Relaxed point defects in CdIn2SnAs4 (I-42m)

Each is one defect in a periodic cell, named by the atoms that it adds and removes. Nearby atoms may have rearranged, and its site needn't be the most stable one. Unless it was free, the lattice is the bulk crystal's, which may come from another functional.

One As vacancy (As23Cd6In12Sn6, charge -3), relaxed in r2SCAN:
47
Lattice="3.0642 -9.1926 -6.0574 3.0642 9.1926 -6.0574 9.1926 -3.0642 6.0574" pbc="T T T"
Cd 6.115 -0.063 -12.041
In 6.132 -2.911 -9.079
In 6.441 2.596 -9.031
As 10.6 -1.37 -7.781
As 7.673 -4.536 -7.613
As 4.786 4.45 -7.595
As 4.695 -1.413 -7.445
Cd 9.038 2.561 -6.391
Sn 6.354 0.386 -6.156
Sn 6.166 -6.056 -6.091
Cd 3.096 -3.053 -6.075
Cd 9.23 -2.933 -6.11
Sn 12.184 -0.065 -6.126
Cd 3.105 3.083 -6.029
Sn 6.083 6.116 -5.974
As 7.713 4.427 -4.716
As 7.643 -7.615 -4.594
As 10.748 -4.55 -4.581
As 7.582 -1.496 -4.578
As 13.736 -1.504 -4.586
As 10.713 1.472 -4.559
As 4.579 -4.664 -4.532
As 4.558 1.477 -4.493
As 4.733 7.832 -4.383
In 9.182 -6.082 -3.083
In 6.144 -3.098 -3.06
In 6.102 3.067 -3.064
In 9.105 6.052 -3.092
In 12.323 -3.083 -3.001
In 9.186 -0.086 -3.038
In 3.03 -0.013 -2.975
In 12.3 2.923 -3.001
In 5.88 -8.436 -2.686
As 10.682 -7.653 -1.518
As 7.611 -4.667 -1.469
As 4.558 -1.607 -1.498
As 10.731 -1.571 -1.473
As 7.672 1.531 -1.52
As 1.518 1.558 -1.465
As 10.726 4.55 -1.531
Sn 9.171 -3.114 -0.002
Cd 6.106 -0.028 -0.026
Sn 9.181 3.067 -0.002
As 10.691 -4.625 1.536
As 7.664 -1.573 1.517
As 10.729 1.596 1.527
In 9.189 0.012 3.042

One As vacancy (As23Cd6In12Sn6, charge -1), loosely relaxed in r2SCAN:
47
Lattice="3.0642 -9.1926 -6.0574 3.0642 9.1926 -6.0574 9.1926 -3.0642 6.0574" pbc="T T T"
In 6.071 -3.001 -9.078
As 10.553 -1.309 -7.666
As 4.809 4.372 -7.653
As 7.663 -4.546 -7.609
As 4.72 -1.406 -7.472
Sn 6.165 -6.059 -6.108
Cd 3.109 -3.007 -6.091
Cd 9.204 -2.977 -6.075
Sn 6.386 0.319 -6.128
Sn 6.089 6.076 -6.087
Cd 3.122 3.057 -6.042
As 7.638 -7.636 -4.621
As 4.598 -4.635 -4.574
As 10.741 -4.582 -4.586
As 7.582 -1.536 -4.569
As 4.608 7.632 -4.561
As 13.758 -1.528 -4.535
As 4.557 1.442 -4.524
As 10.742 1.406 -4.496
As 7.571 4.585 -4.516
In 5.754 -8.767 -3.096
In 3.498 -6.556 -3.066
In 9.196 -6.142 -3.094
In 6.087 -3.063 -3.059
In 12.29 -3.117 -2.991
In 9.132 -0.13 -3.004
In 3.013 0.006 -2.984
In 12.33 2.925 -3
In 6.028 2.998 -3.02
In 9.083 6.184 -3.01
As 10.692 4.546 -1.575
As 10.721 -7.642 -1.524
As 7.672 -4.598 -1.548
As 4.549 -1.578 -1.501
As 10.721 -1.584 -1.467
As 7.664 1.526 -1.526
As 1.51 1.562 -1.468
Sn 9.188 -9.207 -0.048
Sn 9.185 -3.099 0.028
Cd 6.129 -0.036 -0.023
Sn 9.179 3.057 -0.019
Cd 12.195 6.078 0.007
Cd 6.348 -5.952 0.257
As 10.696 -4.629 1.538
As 7.655 -1.565 1.525
As 10.717 1.554 1.482
In 9.201 0.005 3.022

One As vacancy (As23Cd6In12Sn6, charge +2, atomic moments summing to 0.5 μB), relaxed in r2SCAN:
47
Lattice="3.0642 -9.1926 -6.0574 3.0642 9.1926 -6.0574 9.1926 -3.0642 6.0574" pbc="T T T"
In 6.098 -3.076 -9.043
As 7.644 -4.614 -7.564
As 10.715 -1.578 -7.512
As 4.66 -1.47 -7.533
As 4.552 4.581 -7.513
Sn 6.11 -6.155 -6.121
Cd 3.073 -3.045 -6.059
Sn 6.199 0.086 -6.068
Cd 9.124 -3.106 -5.986
As 7.692 -7.576 -4.583
As 4.677 -4.593 -4.578
As 13.741 -1.57 -4.581
As 4.576 7.62 -4.568
As 10.756 -4.6 -4.548
As 7.629 -1.506 -4.543
As 10.74 1.443 -4.532
As 4.61 1.504 -4.539
As 7.58 4.594 -4.539
In 6.457 -9.452 -3.33
In 2.79 -5.827 -3.333
In 3.046 -0.037 -3.058
In 9.248 -6.109 -3.007
In 12.239 -3.087 -2.972
In 6.109 -3.013 -3.001
In 9.16 -0.04 -2.997
In 6.092 3.025 -2.997
In 12.225 3.055 -3.019
In 9.185 6.088 -3.026
As 7.69 -4.557 -1.555
As 1.537 1.531 -1.561
As 10.739 -7.677 -1.517
As 10.705 -1.55 -1.488
As 4.564 -1.525 -1.498
As 7.683 1.552 -1.507
As 10.707 4.572 -1.496
Sn 9.199 -9.184 -0.043
Sn 3.063 -3.072 -0.03
Sn 9.189 -3.06 0.013
Cd 0.022 0.009 -0.041
Cd 6.16 -0.003 -0.015
Sn 9.19 3.06 0.014
Cd 12.213 -0.054 0.071
Cd 6.382 -5.893 0.248
As 10.686 -4.613 1.498
As 7.649 -1.567 1.512
As 10.708 1.556 1.513
In 9.181 -0.005 2.997

One As vacancy (As23Cd6In12Sn6, charge -2, atomic moments summing to 0.5 μB), loosely relaxed in r2SCAN:
47
Lattice="3.0642 -9.1926 -6.0574 3.0642 9.1926 -6.0574 9.1926 -3.0642 6.0574" pbc="T T T"
Cd 6.127 -0.064 -12.039
In 6.12 -2.937 -9.083
In 6.46 2.731 -9.03
As 10.627 -1.383 -7.72
As 7.666 -4.539 -7.608
As 4.751 4.469 -7.591
As 4.702 -1.412 -7.459
Cd 9.054 2.685 -6.337
Sn 6.171 -6.069 -6.097
Cd 3.097 -3.035 -6.092
Cd 9.211 -2.952 -6.092
Sn 12.243 -0.059 -6.103
Sn 6.333 0.356 -6.115
Cd 3.089 3.067 -6.03
Sn 6.087 6.126 -5.996
As 7.665 4.454 -4.685
As 7.661 -7.622 -4.609
As 4.603 -4.637 -4.56
As 10.755 -4.556 -4.591
As 7.581 -1.507 -4.573
As 10.703 1.442 -4.581
As 13.777 -1.516 -4.524
As 4.535 1.471 -4.488
As 4.728 7.785 -4.396
In 9.2 -6.093 -3.095
In 6.132 -3.085 -3.054
In 6.071 3.05 -3.051
In 9.115 6.067 -3.089
In 12.304 -3.096 -2.99
In 9.169 -0.098 -3.034
In 3.013 -0.01 -2.97
In 12.276 2.941 -3.035
In 5.921 -8.522 -2.75
As 10.7 -7.652 -1.526
As 7.623 -4.662 -1.501
As 4.554 -1.596 -1.501
As 10.711 -1.585 -1.474
As 7.669 1.531 -1.533
As 1.512 1.557 -1.461
As 10.723 4.556 -1.532
Sn 9.164 -3.124 0.007
Cd 6.121 -0.035 -0.032
Sn 9.181 3.06 -0.014
As 10.693 -4.629 1.53
As 7.663 -1.574 1.514
As 10.724 1.588 1.513
In 9.198 0.007 3.033

One As vacancy (As23Cd6In12Sn6, charge -4, atomic moments summing to 0.6 μB), relaxed in r2SCAN:
47
Lattice="3.0642 -9.1926 -6.0574 3.0642 9.1926 -6.0574 9.1926 -3.0642 6.0574" pbc="T T T"
Cd 6.11 -0.042 -12.01
In 6.118 -2.919 -9.078
In 6.496 2.652 -8.793
In 8.878 0.603 -8.67
As 10.665 -1.415 -7.751
As 7.659 -4.554 -7.606
As 4.731 4.541 -7.631
As 4.671 -1.427 -7.452
Cd 8.906 2.611 -6.455
Sn 6.427 0.37 -6.27
Sn 6.157 -6.074 -6.062
Cd 3.103 -3.073 -6.059
Cd 9.229 -2.946 -6.11
Sn 12.217 -0.093 -6.085
Cd 3.134 3.108 -6.051
Sn 6.055 6.137 -5.991
As 7.7 4.451 -4.72
As 10.749 -4.565 -4.576
As 7.58 -1.505 -4.588
As 4.599 1.46 -4.558
As 10.666 1.512 -4.637
As 7.606 -7.651 -4.543
As 4.57 -4.682 -4.506
As 13.828 -1.446 -4.498
As 4.725 7.831 -4.366
In 9.178 -6.108 -3.076
In 6.16 -3.113 -3.064
In 9.193 -0.068 -3.077
In 6.092 3.066 -3.086
In 9.116 6.051 -3.089
In 12.344 -3.07 -3.026
In 3.061 -0.004 -3.01
In 12.236 2.954 -3.036
As 10.688 -7.67 -1.511
As 7.618 -4.68 -1.461
As 4.575 -1.605 -1.509
As 10.747 -1.544 -1.504
As 1.532 1.542 -1.472
As 7.669 1.532 -1.534
As 10.723 4.573 -1.507
Sn 9.189 -3.1 -0.036
Cd 6.091 -0.007 -0.009
Sn 9.178 3.063 -0.009
As 10.686 -4.613 1.522
As 7.673 -1.577 1.498
As 10.726 1.584 1.52
In 9.192 -0.001 3.041

One Cd vacancy (As24Cd5In12Sn6, charge -2), loosely relaxed in r2SCAN:
47
Lattice="3.0642 -9.1926 -6.0574 3.0642 9.1926 -6.0574 9.1926 -3.0642 6.0574" pbc="T T T"
In 6.197 -3.001 -9.174
In 9.117 -0.083 -9.164
In 6.053 2.987 -9.179
As 7.632 -4.604 -7.592
As 4.615 -1.521 -7.598
As 10.74 -1.504 -7.596
As 7.625 1.498 -7.601
As 4.637 4.595 -7.591
Sn 6.085 -6.152 -6.112
Cd 9.213 -3.076 -6.081
Sn 6.106 -0.001 -6.057
Cd 9.175 3.036 -6.079
Cd 3.067 3.086 -6.063
Sn 12.272 -0.016 -6.025
Sn 6.12 6.131 -6.019
As 13.898 -1.656 -4.781
As 4.487 7.754 -4.771
As 7.611 -7.638 -4.557
As 4.607 -4.626 -4.559
As 10.753 -4.621 -4.553
As 7.646 -1.522 -4.561
As 4.588 1.508 -4.523
As 10.751 1.544 -4.527
As 7.684 4.608 -4.527
In 12.333 -3.005 -3.114
In 9.19 -6.138 -3.046
In 6.111 -3.065 -3.032
In 9.192 0.01 -3.029
In 6.137 3.065 -3.026
In 2.98 0.055 -2.946
In 12.204 3.132 -2.927
In 9.277 6.062 -2.932
As 10.7 -7.683 -1.519
As 7.676 -4.583 -1.516
As 10.733 -1.554 -1.535
As 4.573 -1.549 -1.508
As 7.681 1.546 -1.488
As 1.395 1.408 -1.308
As 10.863 4.716 -1.28
Cd 12.253 -6.126 -0.013
Sn 9.206 -3.064 0.003
Cd 6.12 -0.01 0.024
Sn 9.239 3.083 -0.012
As 10.706 -4.588 1.525
As 7.688 -1.559 1.529
As 10.703 1.53 1.537
In 9.252 -0.065 3.106

One Sn vacancy (As24Cd6In12Sn5, charge -4), loosely relaxed in r2SCAN:
47
Lattice="3.0642 -9.1926 -6.0574 3.0642 9.1926 -6.0574 9.1926 -3.0642 6.0574" pbc="T T T"
Cd 6.117 -0.006 -12.047
In 6.003 -2.964 -8.952
In 9.096 0.135 -8.978
In 6.285 2.999 -8.983
As 7.659 -4.59 -7.572
As 10.713 -1.507 -7.559
As 4.626 4.583 -7.554
As 7.388 1.269 -7.358
As 4.874 -1.259 -7.318
Cd 3.186 -2.941 -6.195
Cd 9.063 2.938 -6.201
Sn 6.124 -6.091 -6.06
Sn 12.263 -0.015 -6.033
Cd 9.09 -2.968 -5.907
Cd 3.178 2.959 -5.903
As 7.423 -1.29 -4.768
As 4.846 1.27 -4.78
As 7.638 -7.662 -4.567
As 10.771 -4.591 -4.551
As 10.707 1.502 -4.557
As 7.623 4.577 -4.572
As 4.604 -4.58 -4.548
As 13.773 -1.499 -4.479
As 4.623 7.635 -4.494
In 6.275 -2.986 -3.146
In 9.129 -0.176 -3.13
In 3.152 0.14 -3.139
In 5.958 2.984 -3.143
In 9.192 -6.119 -3.048
In 12.273 3.029 -3.037
In 9.142 6.116 -3.032
In 12.362 -3.186 -2.888
As 4.574 -1.561 -1.582
As 7.681 1.546 -1.606
As 10.721 -7.655 -1.491
As 7.647 -4.603 -1.503
As 10.738 -1.545 -1.494
As 1.54 1.532 -1.501
As 10.71 4.576 -1.511
Cd 6.126 0.003 -0.085
Sn 9.208 -3.084 -0.009
Sn 3.065 -3.034 -0.007
Sn 9.16 3.03 -0.025
As 10.733 -4.586 1.51
As 7.66 -1.554 1.498
As 10.729 1.564 1.506
In 9.195 0.01 3.029

One Sn vacancy (As24Cd6In12Sn5, charge -3, atomic moments summing to 0.6 μB), loosely relaxed in r2SCAN:
47
Lattice="3.0642 -9.1926 -6.0574 3.0642 9.1926 -6.0574 9.1926 -3.0642 6.0574" pbc="T T T"
Cd 6.13 0.001 -12.05
In 6.002 -2.957 -8.963
In 9.09 0.143 -8.98
In 6.288 2.987 -8.982
As 7.642 -4.595 -7.583
As 10.72 -1.491 -7.57
As 4.634 4.579 -7.558
As 4.861 -1.264 -7.322
As 7.388 1.259 -7.342
Cd 3.178 -2.948 -6.202
Cd 9.067 2.949 -6.225
Sn 6.122 -6.097 -6.057
Cd 9.111 -2.977 -5.992
Sn 12.27 -0.014 -6.033
Cd 3.161 2.967 -5.972
Sn 6.116 6.15 -6.045
As 7.436 -1.299 -4.721
As 4.853 1.269 -4.745
As 7.633 -7.662 -4.565
As 4.592 -4.588 -4.553
As 10.755 -4.582 -4.553
As 10.716 1.52 -4.571
As 7.633 4.575 -4.575
As 13.78 -1.5 -4.481
As 4.62 7.64 -4.488
In 9.19 -6.126 -3.054
In 6.216 -2.99 -3.123
In 9.14 -0.104 -3.112
In 3.147 0.103 -3.121
In 6.01 2.993 -3.121
In 12.27 3.035 -3.037
In 9.147 6.108 -3.032
In 12.365 -3.185 -2.909
As 4.563 -1.564 -1.551
As 7.679 1.548 -1.566
As 10.72 -7.657 -1.494
As 7.651 -4.594 -1.52
As 10.728 -1.562 -1.506
As 1.548 1.533 -1.51
As 10.72 4.584 -1.506
Cd 6.118 -0.004 -0.06
Sn 9.199 -3.087 -0.004
Sn 9.178 3.044 -0.022
As 10.734 -4.595 1.505
As 7.659 -1.558 1.503
As 10.738 1.549 1.511
In 9.19 0.004 3.029

One In vacancy (As24Cd6In11Sn6, charge -3), loosely relaxed in r2SCAN:
47
Lattice="3.0642 -9.1926 -6.0574 3.0642 9.1926 -6.0574 9.1926 -3.0642 6.0574" pbc="T T T"
In 6.13 -3.032 -9.089
In 9.137 0.084 -8.993
As 4.856 4.479 -7.867
As 7.359 1.642 -7.837
As 7.649 -4.62 -7.578
As 10.756 -1.495 -7.566
As 4.586 -1.56 -7.509
Cd 9.05 2.926 -6.229
Cd 3.206 3.175 -6.234
Cd 9.203 -3.062 -6.067
Sn 6.209 0.028 -6.129
Sn 6.01 6.094 -6.142
Sn 6.078 -6.046 -5.978
Sn 12.327 -0.074 -5.961
Cd 3.185 -3.201 -5.9
Cd 15.202 -2.92 -5.875
As 4.608 1.507 -4.605
As 10.714 1.545 -4.608
As 7.627 4.611 -4.629
As 7.646 -7.642 -4.549
As 10.767 -4.605 -4.528
As 7.621 -1.542 -4.543
As 4.623 7.679 -4.548
As 4.453 -4.887 -4.283
As 13.936 -1.241 -4.237
In 6.021 -3.129 -3.104
In 12.369 -3.022 -3.072
In 9.222 -0.017 -3.06
In 6.121 3.063 -3.074
In 9.159 6.106 -3.05
In 9.195 -6.133 -3
In 3.057 0.017 -3.032
In 12.281 3.003 -2.957
As 10.726 -7.675 -1.466
As 7.639 -4.578 -1.514
As 4.572 -1.553 -1.509
As 10.739 -1.56 -1.52
As 1.549 1.541 -1.458
As 7.686 1.547 -1.531
As 10.732 4.631 -1.472
Sn 9.205 -3.082 -0.01
Cd 6.123 -0.001 -0.004
Sn 9.203 3.072 0
As 10.707 -4.606 1.511
As 7.692 -1.553 1.51
As 10.754 1.523 1.464
In 9.219 0.004 3.055

One interstitial As atom (As25Cd6In12Sn6, charge +1), relaxed in r2SCAN:
49
Lattice="3.0642 -9.1926 -6.0574 3.0642 9.1926 -6.0574 9.1926 -3.0642 6.0574" pbc="T T T"
In 6.109 3.102 -9.052
In 6.249 -3.062 -9.018
In 9.049 0.017 -8.937
As 10.767 -1.451 -7.585
As 7.705 -4.616 -7.463
As 4.679 -1.531 -7.549
As 7.569 1.572 -7.462
As 4.527 4.574 -7.539
Cd 9.281 -3.023 -6.06
Cd 3.119 -9.136 -6.024
Sn 5.994 -5.933 -5.974
Sn 6.108 0.007 -5.984
Cd 3.086 3.016 -5.984
Sn 6.037 6.026 -5.987
As 10.828 -4.597 -4.59
As 13.81 -1.484 -4.554
As 10.773 1.547 -4.575
As 4.484 -4.449 -4.494
As 7.685 -1.519 -4.547
As 7.631 4.572 -4.475
As 4.62 7.664 -4.523
As 4.617 1.492 -4.445
As 7.274 -7.409 -4.332
In 9.272 -6.162 -3.129
In 9.363 -0.105 -3.095
In 6.195 -3.064 -3.018
In 12.366 -3.1 -3.05
In 2.966 0.005 -3.049
In 6.144 2.983 -2.877
As 7.713 -4.634 -1.563
As 4.365 -1.74 -1.624
As 10.815 4.76 -1.606
As 10.732 -7.67 -1.541
As 10.845 -1.593 -1.525
As 8.024 1.558 -1.491
As 1.619 1.59 -1.419
Cd 12.211 -6.059 -0.06
Sn 9.27 -3.118 -0.14
Sn 9.24 -9.158 -0.003
Cd 6.135 -6.083 0.014
Cd 5.036 0.068 -0.022
Sn 9.44 3.211 -0.003
As 7.386 0.672 0.715
As 10.682 -4.577 1.468
As 7.99 -1.572 1.519
As 10.858 1.605 1.541
In 6.113 -2.949 2.939
In 9.204 -6.108 3.034
In 9.381 0.085 3.114

One interstitial As atom (As25Cd6In12Sn6, charge -1), loosely relaxed in r2SCAN:
49
Lattice="3.0642 -9.1926 -6.0574 3.0642 9.1926 -6.0574 9.1926 -3.0642 6.0574" pbc="T T T"
In 9.125 0.013 -9.064
In 6.107 3.032 -9.106
In 6.359 -3.251 -8.877
As 4.603 4.672 -7.657
As 4.705 -1.54 -7.59
As 10.764 -1.428 -7.599
As 7.584 1.52 -7.521
As 7.847 -4.686 -7.285
Cd 9.029 -2.615 -6.062
Sn 6.082 6.14 -6.052
Sn 6.116 -6.178 -6.009
Sn 6.011 0.055 -5.984
Cd 9.143 3.066 -6.036
Cd 15.15 -3.227 -5.89
As 4.574 -4.627 -4.573
As 10.388 -4.303 -4.647
As 10.705 1.499 -4.573
As 4.458 1.579 -4.583
As 7.577 4.608 -4.554
As 7.612 -7.682 -4.513
As 13.693 -1.519 -4.524
As 4.566 7.562 -4.463
As 7.486 -1.387 -4.431
As 12.679 -6.405 -3.957
In 9.202 -6.098 -3.121
In 12.248 -3.234 -3.11
In 6.027 3.051 -3.056
In 6.099 -3.141 -2.997
In 3.043 -0.026 -3.006
In 9.21 0.013 -2.995
As 10.825 -7.67 -1.707
As 10.693 -1.645 -1.586
As 7.598 1.553 -1.588
As 10.622 4.635 -1.604
As 7.672 -4.637 -1.493
As 4.58 -1.576 -1.5
As 1.551 1.295 -1.265
Cd 12.22 0.001 -0.274
Sn 8.809 3.37 -0.176
Cd 12.265 -6.112 -0.089
Sn 9.266 -9.091 -0.045
Sn 9.169 -3.069 -0.006
Cd 6.102 0.04 -0.013
As 10.708 -4.599 1.468
As 7.68 -1.508 1.467
As 11.245 0.993 1.902
In 6.079 -3.003 2.944
In 9.124 -6.092 2.967
In 9.337 -0.289 3.138

One interstitial As atom (As25Cd6In12Sn6, charge -3), loosely relaxed in r2SCAN:
49
Lattice="3.0642 -9.1926 -6.0574 3.0642 9.1926 -6.0574 9.1926 -3.0642 6.0574" pbc="T T T"
In 6.108 -2.972 -9.152
In 6.101 2.977 -9.086
As 4.616 4.678 -7.682
As 10.753 -1.515 -7.588
As 7.66 -4.533 -7.501
As 4.597 -1.486 -7.546
As 7.597 1.441 -7.539
Sn 6.118 -6.135 -6.095
Cd 9.3 -3.104 -6.067
Sn 12.256 -0.011 -6.043
Cd 9.142 3.005 -6.037
Sn 6.045 -0.025 -5.919
As 4.355 1.629 -4.701
As 7.667 -7.647 -4.597
As 4.564 -4.675 -4.555
As 7.648 -1.651 -4.63
As 7.526 4.525 -4.556
As 4.698 7.676 -4.555
As 10.749 -4.569 -4.515
As 13.719 -1.587 -4.531
As 10.682 1.437 -4.524
As 2.429 3.789 -3.822
In 9.194 -6.098 -3.064
In 6.101 -3.109 -3.064
In 2.96 0.058 -3.063
In 9.116 6.028 -3.058
In 6.166 -9.152 -3.028
In 8.953 -0.028 -3.02
In 5.899 2.999 -3.039
In 12.135 -3.046 -2.927
As 4.52 -1.554 -1.615
As 7.621 1.661 -1.562
As 10.696 -7.688 -1.542
As 7.611 -4.633 -1.508
As 10.577 -1.525 -1.529
As 1.443 1.524 -1.462
As 10.676 4.587 -1.542
Cd 11.958 0.359 -0.31
Cd 6.108 0.017 -0.189
Cd 12.266 -6.147 -0.038
Sn 3.07 -3.065 -0.023
Sn 9.103 -3.063 -0.009
Cd 12.257 6.073 -0.015
As 9.361 1.177 0.342
Sn 10.041 3.577 0.872
As 10.669 -4.588 1.433
As 7.498 -1.623 1.46
In 9.108 0.008 2.877
In 9.116 -6.072 2.963

One interstitial As atom (As25Cd6In12Sn6, charge +2, atomic moments summing to 0.6 μB), relaxed in r2SCAN:
49
Lattice="3.0642 -9.1926 -6.0574 3.0642 9.1926 -6.0574 9.1926 -3.0642 6.0574" pbc="T T T"
In 6.219 -3.037 -9.029
In 9.086 0 -8.971
As 10.749 -1.454 -7.553
As 4.526 4.559 -7.553
As 7.7 -4.584 -7.489
As 4.673 -1.516 -7.54
As 7.605 1.577 -7.508
Cd 3.103 -9.139 -6.027
Sn 6.034 -5.98 -6.041
Cd 9.259 -3.028 -6.034
Sn 6.143 0.015 -6.012
Cd 3.092 3.019 -5.975
Sn 6.026 6.008 -6
As 10.834 -4.569 -4.572
As 13.81 -1.485 -4.555
As 4.536 -4.513 -4.522
As 7.691 -1.502 -4.542
As 4.648 1.493 -4.469
As 10.752 1.544 -4.549
As 7.641 4.571 -4.496
As 4.623 7.662 -4.544
As 7.395 -7.412 -4.347
In 6.227 -3.097 -3.063
In 9.336 -0.098 -3.055
In 3.002 -0.016 -3.09
In 3.049 -6.095 -3.009
In 9.331 -6.098 -3.041
In 12.369 -3.073 -3.03
In 6.12 3.03 -2.91
As 4.376 -1.793 -1.665
As 10.813 4.747 -1.615
As 10.742 -7.68 -1.498
As 7.703 -4.625 -1.536
As 10.836 -1.573 -1.507
As 1.629 1.542 -1.459
As 7.953 1.576 -1.465
Sn 9.254 -3.086 -0.131
Sn 9.22 -9.162 0.025
Cd 6.14 -6.108 0.015
Cd 12.239 -6.062 -0.033
Cd 5.005 -0.027 -0.027
Sn 9.427 3.236 0.005
As 7.363 0.784 0.802
As 10.662 -4.571 1.462
As 7.886 -1.532 1.507
As 10.832 1.604 1.531
In 9.207 -6.119 3.028
In 6.065 -2.969 2.991
In 9.368 0.07 3.126

One interstitial As atom (As25Cd6In12Sn6, charge -2, atomic moments summing to 0.5 μB), loosely relaxed in r2SCAN:
49
Lattice="3.0642 -9.1926 -6.0574 3.0642 9.1926 -6.0574 9.1926 -3.0642 6.0574" pbc="T T T"
In 6.044 -2.971 -9.183
In 6.086 3.023 -9.099
As 4.604 4.692 -7.659
As 4.544 -1.463 -7.59
As 10.726 -1.506 -7.583
As 7.599 1.488 -7.566
As 7.612 -4.511 -7.546
Sn 6.136 -6.089 -6.068
Cd 9.217 -3.062 -6.071
Sn 6.071 -0.038 -6.027
Sn 12.231 0 -6.05
Cd 9.147 3.047 -6.047
As 4.465 1.526 -4.664
As 7.654 -7.646 -4.596
As 4.563 -4.635 -4.555
As 10.708 -4.616 -4.604
As 7.624 -1.574 -4.6
As 7.51 4.543 -4.572
As 13.706 -1.555 -4.539
As 10.677 1.47 -4.544
As 4.672 7.674 -4.549
As 2.341 3.76 -3.883
In 9.186 -6.102 -3.072
In 6.091 -3.076 -3.05
In 2.97 0.018 -3.064
In 9.08 6.041 -3.064
In 6.148 -9.149 -3.034
In 12.079 -3.054 -3.028
In 8.91 0.107 -3.009
In 5.943 3.003 -3.016
As 4.552 -1.516 -1.572
As 10.518 -1.53 -1.614
As 10.664 4.598 -1.558
As 10.689 -7.672 -1.521
As 7.619 -4.611 -1.522
As 7.695 1.832 -1.493
As 1.508 1.483 -1.401
Cd 12.244 -0.043 -0.34
Cd 6.171 0.124 -0.216
Cd 12.265 -6.117 -0.032
Sn 3.069 -3.036 -0.018
Sn 9.106 -3.05 -0.01
Cd 12.211 6.065 0.011
As 9.602 0.969 0.549
Sn 9.996 3.518 0.809
As 10.656 -4.585 1.442
As 7.485 -1.599 1.458
In 9.102 -6.08 2.973
In 9.054 -0.173 3.081

One interstitial Cd atom (As24Cd7In12Sn6, charge +2), relaxed in r2SCAN:
49
Lattice="3.0642 -9.1926 -6.0574 3.0642 9.1926 -6.0574 9.1926 -3.0642 6.0574" pbc="T T T"
In 6.274 -3.051 -9.097
In 9.171 -0.024 -9.069
In 6.103 3.081 -9.071
As 10.742 -1.552 -7.589
As 4.702 -1.446 -7.566
As 7.629 1.512 -7.585
As 4.583 4.617 -7.567
As 7.65 -4.657 -7.539
Sn 6.077 -6.152 -6.067
Cd 9.109 -2.996 -6.111
Cd 3.133 2.988 -6.101
Cd 3.06 -3.083 -6.025
Sn 12.168 -0.058 -5.988
Sn 6.184 0.067 -5.96
As 7.585 -7.71 -4.611
As 4.593 -4.631 -4.559
As 10.748 -4.614 -4.576
As 13.81 -1.505 -4.585
As 10.701 1.529 -4.554
As 7.628 4.587 -4.58
As 4.63 7.665 -4.604
As 7.642 -1.528 -4.514
As 4.591 1.51 -4.503
In 9.035 -6.18 -3.073
In 6.096 -3.082 -3.039
In 12.287 -2.926 -3.012
In 3.043 -0.047 -3.037
In 9.182 0.013 -3.027
In 6.131 3.074 -3.037
Cd 12.253 -6.133 -2.938
As 10.728 4.594 -1.58
As 10.608 -7.775 -1.541
As 7.643 -4.592 -1.532
As 4.56 -1.578 -1.536
As 10.671 -1.53 -1.49
As 1.537 1.508 -1.532
As 7.633 1.521 -1.536
Cd 6.088 -0.025 -0.052
Sn 9.19 3.067 -0.149
Cd 6.106 -6.136 -0.035
Sn 3.065 -3.08 -0.014
Sn 9.176 -3.103 -0.027
As 7.618 -1.597 1.422
As 10.698 -4.599 1.472
As 10.688 1.54 1.484
In 9.197 -6.147 2.996
In 6.108 -3.093 2.98
In 9.128 -0.165 2.997
Cd 9.175 -3.086 6.019

One interstitial Sn atom (As24Cd6In12Sn7, charge +4), loosely relaxed in r2SCAN:
49
Lattice="3.0642 -9.1926 -6.0574 3.0642 9.1926 -6.0574 9.1926 -3.0642 6.0574" pbc="T T T"
In 6.117 -3.062 -9.125
In 8.9 0.02 -9.051
As 7.666 -4.635 -7.687
As 4.613 -1.52 -7.63
As 10.791 -1.476 -7.63
As 4.624 4.6 -7.565
As 7.578 1.578 -7.495
Sn 6.063 -6.058 -6.236
Sn 6.067 0.001 -6.076
Cd 3.089 3.059 -6.073
Sn 6.14 6.094 -6.065
Cd 9.018 -3.177 -6.012
Cd 15.282 -3.085 -6.022
Cd 3.157 -2.935 -6.001
Cd 9.224 3.036 -6.045
Sn 12.246 0.005 -5.874
As 4.603 -4.65 -4.607
As 10.792 -4.534 -4.629
As 7.636 -1.481 -4.61
As 4.568 1.485 -4.573
As 7.615 4.532 -4.585
As 4.596 7.6 -4.606
As 13.818 -1.526 -4.519
As 10.695 1.535 -4.489
As 7.498 -7.515 -4.428
Sn 9.17 -9.207 -3.246
In 9.161 -5.84 -3.06
In 6.108 -3.031 -3.126
In 3.057 -0.056 -3.1
In 6.122 2.971 -3.075
In 3.061 -6.104 -3.019
In 12.269 -3.037 -3.027
In 9.157 -0.028 -3.029
In 12.266 3.017 -2.998
In 9.201 5.818 -2.982
As 10.622 -7.725 -1.59
As 7.563 -4.525 -1.509
As 4.547 -1.594 -1.548
As 10.733 -1.508 -1.547
As 1.577 1.414 -1.477
As 7.672 1.528 -1.505
As 10.761 4.484 -1.427
Sn 9.255 -3.098 -0.163
Cd 6.045 0.016 -0.172
Sn 9.174 3.012 0.016
As 10.619 -4.599 1.473
As 10.736 1.541 1.47
As 7.778 -1.704 1.659
In 9.436 -0.046 3.055
